Relaxed structures: Cd(0001) on HfO2(001) (tetragonal zirconia structure)

The metal film is strained to fit the substrate, and the learned potential PET-MAD placed it. DFT then relaxed the substrate's upper half and the film's two nearest planes, with the rest of the film rigid.

The substrate's slab alone (28 Hf and 56 O atoms), relaxed in r2SCAN+rVV10:
84
Lattice="3.5686 7.1372 0 -10.7058 3.5686 0 0 0 32.4188" pbc="T T F"
O -8.982 3.571 5.5
O -5.413 3.571 5.5
O -1.844 3.571 5.5
O 1.724 3.571 5.5
O -5.413 7.14 5.5
O -1.844 7.14 5.5
O 1.724 7.14 5.5
Hf -7.2 3.571 6.439
Hf -3.631 3.571 6.439
Hf -0.062 3.571 6.439
Hf -7.2 7.139 6.439
Hf -3.631 7.139 6.439
Hf -0.062 7.139 6.439
Hf 3.506 7.139 6.439
O -3.628 1.786 7.374
O -0.059 1.786 7.374
O -7.197 5.355 7.374
O -3.628 5.355 7.374
O -0.059 5.355 7.374
O -7.197 8.924 7.374
O -3.628 8.924 7.374
O -8.965 3.57 8.093
O -5.397 3.57 8.093
O -1.828 3.57 8.093
O 1.741 3.57 8.093
O -5.396 7.139 8.093
O -1.828 7.139 8.093
O 1.741 7.139 8.093
Hf -5.349 1.786 9.068
Hf -1.78 1.786 9.068
Hf -8.918 5.355 9.068
Hf -5.349 5.355 9.068
Hf -1.78 5.355 9.068
Hf 1.788 5.355 9.068
Hf -5.349 8.923 9.068
O -3.569 1.784 10.091
O 0 1.784 10.091
O -7.137 5.353 10.091
O -3.569 5.353 10.091
O 0 5.353 10.091
O -7.137 8.921 10.091
O -3.569 8.921 10.091
O -8.924 3.569 10.717
O -5.356 3.569 10.717
O -1.787 3.569 10.717
O 1.782 3.569 10.716
O -5.356 7.138 10.717
O -1.787 7.138 10.717
O 1.782 7.138 10.717
Hf -10.699 3.571 11.702
Hf -7.13 3.572 11.703
Hf -3.561 3.572 11.702
Hf 0.007 3.572 11.703
Hf -7.13 7.141 11.702
Hf -3.562 7.14 11.703
Hf 0.007 7.141 11.702
O -3.656 1.788 12.664
O -0.083 1.787 12.663
O -7.224 5.357 12.664
O -3.654 5.355 12.664
O -0.083 5.357 12.663
O -7.223 8.924 12.664
O -3.651 8.925 12.663
O -9.055 3.571 13.417
O -5.489 3.573 13.418
O -1.918 3.571 13.416
O 1.649 3.572 13.417
O -5.486 7.141 13.416
O -1.919 7.14 13.417
O 1.65 7.142 13.418
Hf -1.952 1.788 14.342
Hf -9.09 5.356 14.339
Hf -5.522 5.357 14.341
Hf -1.954 5.356 14.341
Hf 1.615 5.357 14.34
Hf -5.521 8.925 14.342
Hf -1.953 8.925 14.339
O -3.728 1.788 15.275
O -0.158 1.789 15.275
O -7.297 5.356 15.275
O -3.727 5.357 15.275
O -0.16 5.355 15.274
O -7.296 8.926 15.275
O -3.728 8.924 15.274

The strained film alone (48 Cd atoms), relaxed in r2SCAN+rVV10:
48
Lattice="3.5686 7.1372 0 -10.7058 3.5686 0 0 0 32.4188" pbc="T T F"
Cd -0.985 0.989 18.013
Cd -3.665 1.878 18.024
Cd -4.263 4.848 18.009
Cd -6.935 5.747 17.999
Cd 0.503 6.047 18.022
Cd -7.532 8.719 18
Cd -6.342 2.772 18.061
Cd 1.095 3.073 18.076
Cd -9.017 3.664 18.075
Cd -1.58 3.959 18.083
Cd -2.183 6.934 18.079
Cd -4.856 7.826 18.07
Cd -0.477 2.738 20.832
Cd -3.16 3.628 20.842
Cd -5.829 4.528 20.83
Cd 1.607 4.829 20.838
Cd -8.501 5.419 20.834
Cd -1.07 5.713 20.827
Cd -3.751 6.601 20.835
Cd -6.429 7.499 20.838
Cd 1.008 7.796 20.834
Cd -1.665 8.686 20.84
Cd -4.343 9.582 20.834
Cd -7.023 10.473 20.823
Cd -0.993 0.99 23.543
Cd -3.67 1.883 23.543
Cd -6.346 2.775 23.543
Cd 1.088 3.072 23.543
Cd -9.023 3.667 23.543
Cd -1.588 3.964 23.543
Cd -4.265 4.856 23.543
Cd -6.941 5.748 23.543
Cd 0.493 6.046 23.543
Cd -2.183 6.938 23.543
Cd -4.859 7.83 23.543
Cd -7.536 8.722 23.543
Cd -0.498 2.676 26.329
Cd -3.174 3.568 26.329
Cd -5.851 4.46 26.329
Cd 1.584 4.757 26.329
Cd -8.527 5.352 26.329
Cd -1.093 5.649 26.329
Cd -3.769 6.542 26.329
Cd -6.445 7.434 26.329
Cd 0.989 7.731 26.329
Cd -1.687 8.623 26.329
Cd -4.364 9.515 26.329
Cd -7.04 10.408 26.329

The substrate's slab alone (28 Hf and 56 O atoms), relaxed in r2SCAN+rVV10:
84
Lattice="3.5686 7.1372 0 -10.7058 3.5686 0 0 0 32.4188" pbc="T T F"
O -8.982 3.571 5.5
O -5.413 3.571 5.5
O -1.844 3.571 5.5
O 1.724 3.571 5.5
O -5.413 7.14 5.5
O -1.844 7.14 5.5
O 1.724 7.14 5.5
Hf -7.2 3.571 6.439
Hf -3.631 3.571 6.439
Hf -0.062 3.571 6.439
Hf -7.2 7.139 6.439
Hf -3.631 7.139 6.439
Hf -0.062 7.139 6.439
Hf 3.506 7.139 6.439
O -3.628 1.786 7.374
O -0.059 1.786 7.374
O -7.197 5.355 7.374
O -3.628 5.355 7.374
O -0.059 5.355 7.374
O -7.197 8.924 7.374
O -3.628 8.924 7.374
O -8.965 3.57 8.093
O -5.397 3.57 8.093
O -1.828 3.57 8.093
O 1.741 3.57 8.093
O -5.396 7.139 8.093
O -1.828 7.139 8.093
O 1.741 7.139 8.093
Hf -5.349 1.786 9.068
Hf -1.78 1.786 9.068
Hf -8.918 5.355 9.068
Hf -5.349 5.355 9.068
Hf -1.78 5.355 9.068
Hf 1.788 5.355 9.068
Hf -5.349 8.923 9.068
O -3.569 1.784 10.091
O 0 1.784 10.091
O -7.137 5.353 10.091
O -3.569 5.353 10.091
O 0 5.353 10.091
O -7.137 8.921 10.091
O -3.569 8.921 10.091
O -8.922 3.568 10.707
O -5.353 3.568 10.707
O -1.785 3.568 10.707
O 1.784 3.568 10.707
O -5.353 7.136 10.707
O -1.785 7.136 10.707
O 1.784 7.136 10.707
Hf -7.135 3.564 11.695
Hf -3.566 3.564 11.695
Hf 0.002 3.564 11.695
Hf -7.135 7.133 11.695
Hf -3.566 7.133 11.695
Hf 0.002 7.133 11.695
Hf -7.135 10.701 11.695
O -3.594 1.78 12.659
O -0.025 1.78 12.659
O -7.162 5.348 12.659
O -3.594 5.348 12.659
O -0.025 5.348 12.659
O -7.162 8.917 12.659
O -3.594 8.917 12.659
O -8.962 3.564 13.403
O -5.393 3.564 13.403
O -1.825 3.564 13.403
O 1.744 3.564 13.403
O -5.393 7.132 13.403
O -1.825 7.132 13.403
O 1.744 7.132 13.403
Hf -1.835 1.78 14.329
Hf -8.973 5.348 14.329
Hf -5.404 5.348 14.329
Hf -1.835 5.348 14.329
Hf 1.733 5.348 14.329
Hf -5.404 8.917 14.329
Hf -1.835 8.917 14.329
O -3.616 1.78 15.264
O -0.048 1.78 15.264
O -7.185 5.348 15.264
O -3.616 5.348 15.264
O -0.048 5.348 15.264
O -7.185 8.917 15.264
O -3.616 8.917 15.264

The strained film alone (48 Cd atoms), relaxed in r2SCAN+rVV10:
48
Lattice="3.5686 7.1372 0 -10.7058 3.5686 0 0 0 32.4188" pbc="T T F"
Cd -1.03 1.163 17.578
Cd -3.706 2.056 17.578
Cd -6.383 2.948 17.578
Cd 1.052 3.245 17.579
Cd -9.059 3.84 17.578
Cd -1.625 4.137 17.579
Cd -4.301 5.029 17.579
Cd -6.978 5.921 17.579
Cd 0.457 6.219 17.579
Cd -2.219 7.111 17.579
Cd -4.896 8.003 17.578
Cd -7.572 8.895 17.579
Cd -0.524 2.915 20.367
Cd -3.2 3.808 20.367
Cd -5.877 4.7 20.367
Cd 1.558 4.997 20.367
Cd -8.553 5.592 20.367
Cd -1.119 5.889 20.367
Cd -3.795 6.781 20.367
Cd -6.472 7.674 20.367
Cd 0.963 7.971 20.367
Cd -1.714 8.863 20.367
Cd -4.39 9.755 20.367
Cd -7.066 10.648 20.367
Cd -1.033 1.17 23.061
Cd -3.709 2.062 23.061
Cd -6.386 2.954 23.061
Cd 1.049 3.252 23.061
Cd -9.062 3.847 23.061
Cd -1.627 4.144 23.061
Cd -4.304 5.036 23.061
Cd -6.98 5.928 23.061
Cd 0.454 6.226 23.061
Cd -2.222 7.118 23.061
Cd -4.899 8.01 23.061
Cd -7.575 8.902 23.061
Cd -0.537 2.855 25.847
Cd -3.213 3.747 25.847
Cd -5.89 4.639 25.847
Cd 1.545 4.937 25.847
Cd -8.566 5.532 25.847
Cd -1.132 5.829 25.847
Cd -3.808 6.721 25.847
Cd -6.485 7.613 25.847
Cd 0.95 7.911 25.847
Cd -1.727 8.803 25.847
Cd -4.403 9.695 25.847
Cd -7.08 10.587 25.847
